Relaxed structures from a DFT study of bis(1-dimethylamino-2-methyl-2-propoxo)germanium adsorbed on bare Cu(111)

They can include metastable forms and reference structures, such as a clean host or a free molecule. Learned potentials proposed many of the starting structures, and made any amorphous part.

A slab (C12Cu108GeH28N2O2), relaxed in vdW-DF2 with the first 54 atoms held:
153
Lattice="13.7917 0 0 -6.8958 11.9439 0 0 0 31.629" pbc="T T F"
Cu 3.065 0 5.271
Cu 7.662 0 5.271
Cu 12.259 0 5.271
Cu 0.766 1.327 5.271
Cu 5.363 1.327 5.271
Cu 9.961 1.327 5.271
Cu -1.533 2.655 5.271
Cu 3.065 2.655 5.271
Cu 7.662 2.655 5.271
Cu 0.767 3.981 5.271
Cu 5.363 3.981 5.271
Cu 9.961 3.981 5.271
Cu -1.533 5.308 5.271
Cu 3.065 5.308 5.271
Cu 7.662 5.308 5.271
Cu -3.831 6.636 5.271
Cu 0.766 6.636 5.271
Cu 5.363 6.636 5.271
Cu -1.533 7.963 5.271
Cu 3.065 7.963 5.271
Cu 7.662 7.963 5.271
Cu -3.831 9.289 5.271
Cu 0.767 9.289 5.271
Cu 5.363 9.289 5.271
Cu -6.13 10.617 5.271
Cu -1.533 10.617 5.271
Cu 3.065 10.617 5.271
Cu 1.533 0 7.439
Cu 6.13 0 7.439
Cu 10.726 0 7.439
Cu -0.766 1.327 7.439
Cu 3.831 1.327 7.439
Cu 8.428 1.327 7.439
Cu 1.533 2.655 7.439
Cu 6.13 2.655 7.439
Cu 10.726 2.655 7.439
Cu -0.766 3.981 7.439
Cu 3.831 3.981 7.439
Cu 8.428 3.981 7.439
Cu -3.065 5.308 7.439
Cu 1.533 5.308 7.439
Cu 6.13 5.308 7.439
Cu -0.767 6.636 7.439
Cu 3.831 6.636 7.439
Cu 8.428 6.636 7.439
Cu -3.065 7.963 7.439
Cu 1.533 7.963 7.439
Cu 6.13 7.963 7.439
Cu -5.363 9.289 7.439
Cu -0.767 9.289 7.439
Cu 3.831 9.289 7.439
Cu -3.065 10.617 7.439
Cu 1.533 10.617 7.439
Cu 6.13 10.617 7.439
Cu 2.282 1.295 9.582
Cu 6.876 1.3 9.579
Cu 11.48 1.3 9.588
Cu -0.016 2.627 9.59
Cu 4.588 2.641 9.623
Cu 9.18 2.629 9.582
Cu 2.281 3.95 9.587
Cu 6.864 3.965 9.644
Cu 11.48 3.954 9.588
Cu -0.014 5.279 9.59
Cu 4.584 5.258 9.611
Cu 9.169 5.274 9.607
Cu -2.31 6.603 9.585
Cu 2.282 6.608 9.581
Cu 6.887 6.593 9.598
Cu -0.014 7.932 9.59
Cu 4.577 7.939 9.57
Cu 9.18 7.93 9.58
Cu -2.315 9.254 9.583
Cu 2.281 9.264 9.586
Cu 6.875 9.261 9.578
Cu -4.618 10.583 9.584
Cu -0.016 10.586 9.582
Cu 4.579 10.592 9.587
Cu -2.32 11.911 9.579
Cu 2.285 11.918 9.585
Cu 6.878 11.915 9.588
Cu 5.334 1.254 11.722
Cu 9.944 1.278 11.746
Cu 3.01 2.598 11.74
Cu 7.652 2.587 11.718
Cu 9.952 3.929 11.747
Cu 3.018 5.268 11.738
Cu 5.331 6.615 11.689
Cu 9.959 6.602 11.736
Cu 3.033 7.923 11.737
Cu 7.64 7.941 11.718
Cu -3.852 9.245 11.738
Cu 5.336 9.254 11.741
Cu -1.553 10.556 11.733
Cu 7.631 10.573 11.749
Cu -3.865 11.89 11.733
Cu 0.748 11.885 11.729
Cu 0.731 1.278 11.75
Cu 12.237 2.609 11.756
Cu 0.735 3.938 11.757
Cu -1.554 5.263 11.756
Cu 7.671 5.288 11.825
Cu 0.739 6.593 11.756
Cu -1.552 7.917 11.755
Cu 0.744 9.244 11.756
Cu 3.041 10.57 11.754
Cu 5.337 11.898 11.754
Cu 5.321 3.927 11.893
H 5.097 0.982 14.3
H 7.631 1.449 14.405
H -3.948 11.211 14.433
Ge 5.799 4.063 14.464
O 7.425 5.051 14.496
H 5.554 7.177 14.471
H 9.199 7.056 14.633
H 2.796 1.869 14.737
H 3.864 6.779 14.794
H 7.582 7.748 14.76
C 5.19 0.616 15.344
C 4.838 6.943 15.255
C 8.336 7.166 15.293
H -1.273 11.558 15.277
C 7.623 1.245 15.48
C -3.715 11.189 15.515
H 7.923 0.203 15.623
H 9.802 4.899 15.728
C 7.816 5.77 15.703
H -3.088 10.317 15.707
C 2.994 1.647 15.804
H 4.773 7.789 15.95
N 3.863 0.469 15.972
H 8.369 1.888 15.95
O 5.916 2.942 15.986
N 5.255 5.703 15.979
C 6.228 1.513 16.088
H -4.657 11.073 16.058
H 8.65 7.732 16.176
H 2.037 1.461 16.294
H 3.462 2.518 16.255
C 8.95 4.991 16.405
H 3.256 5.152 16.404
H 8.609 3.992 16.679
C 6.579 5.861 16.677
C 4.188 5.306 16.949
H 6.59 6.815 17.219
H 9.279 5.511 17.31
H 4.481 4.381 17.439
H 6.636 5.048 17.398
C 6.239 1.207 17.6
H 4.038 6.095 17.694
H 6.448 0.148 17.775
H 5.272 1.438 18.046
H 7.014 1.802 18.089

The free adsorbate (C12GeH28N2O2), relaxed in rev-vdW-DF2:
45
C12GeH28N2O2
Ge 1.241 0.1 0.343
O 0.038 -0.511 1.65
C -1.124 0.231 1.983
C -2.35 -0.376 1.282
C -1.325 0.138 3.503
C -0.979 1.714 1.505
N 0.424 2.086 1.261
C 1.181 2.31 2.497
C 0.528 3.239 0.362
H -2.187 -0.372 0.195
H -3.266 0.196 1.506
H -2.5 -1.411 1.622
H -1.392 -0.92 3.793
H -0.487 0.587 4.053
H -2.254 0.644 3.812
H -1.441 2.407 2.236
H -1.496 1.828 0.544
H 0.73 3.119 3.103
H 1.207 1.385 3.085
H 2.213 2.587 2.242
H 0.024 2.997 -0.581
H 1.589 3.44 0.156
H 0.078 4.146 0.81
O -0.007 0.541 -1.029
C 0.049 -0.196 -2.235
C -1.203 0.146 -3.05
C 1.295 0.201 -3.047
C -0.009 -1.709 -1.896
N 0.952 -2.109 -0.859
C 2.228 -2.58 -1.399
C 0.397 -3.11 0.055
H -1.212 1.223 -3.273
H -2.11 -0.094 -2.475
H -1.231 -0.406 -4.002
H 1.202 1.256 -3.344
H 2.21 0.112 -2.447
H 1.406 -0.408 -3.959
H 0.11 -2.327 -2.809
H -1.017 -1.899 -1.498
H 2.658 -1.842 -2.083
H 2.936 -2.738 -0.574
H 2.104 -3.537 -1.947
H 0.156 -4.054 -0.475
H 1.131 -3.327 0.844
H -0.501 -2.708 0.537

The free adsorbate (C12GeH28N2O2), relaxed in vdW-DF2:
45
C12GeH28N2O2
Ge 1.291 0.094 0.379
O 0.03 -0.509 1.685
C -1.143 0.251 2.031
C -2.381 -0.365 1.332
C -1.33 0.155 3.565
C -1.003 1.749 1.551
N 0.412 2.164 1.32
C 1.149 2.439 2.579
C 0.488 3.329 0.402
H -2.236 -0.358 0.251
H -3.292 0.197 1.567
H -2.519 -1.395 1.667
H -1.405 -0.896 3.852
H -0.486 0.59 4.1
H -2.243 0.667 3.883
H -1.485 2.426 2.271
H -1.507 1.855 0.592
H 0.664 3.236 3.16
H 1.197 1.535 3.182
H 2.166 2.748 2.336
H 0.017 3.063 -0.542
H 1.536 3.57 0.219
H -0.006 4.213 0.83
O 0.069 0.545 -1.065
C 0.092 -0.217 -2.281
C -1.179 0.156 -3.08
C 1.341 0.153 -3.123
C 0.006 -1.743 -1.937
N 0.988 -2.189 -0.911
C 2.25 -2.704 -1.49
C 0.407 -3.197 0.01
H -1.167 1.224 -3.306
H -2.073 -0.059 -2.492
H -1.238 -0.397 -4.023
H 1.277 1.206 -3.408
H 2.261 0.025 -2.553
H 1.409 -0.448 -4.036
H 0.096 -2.349 -2.852
H -0.99 -1.913 -1.526
H 2.698 -1.967 -2.151
H 2.954 -2.916 -0.683
H 2.082 -3.63 -2.062
H 0.115 -4.113 -0.527
H 1.148 -3.458 0.768
H -0.456 -2.771 0.516
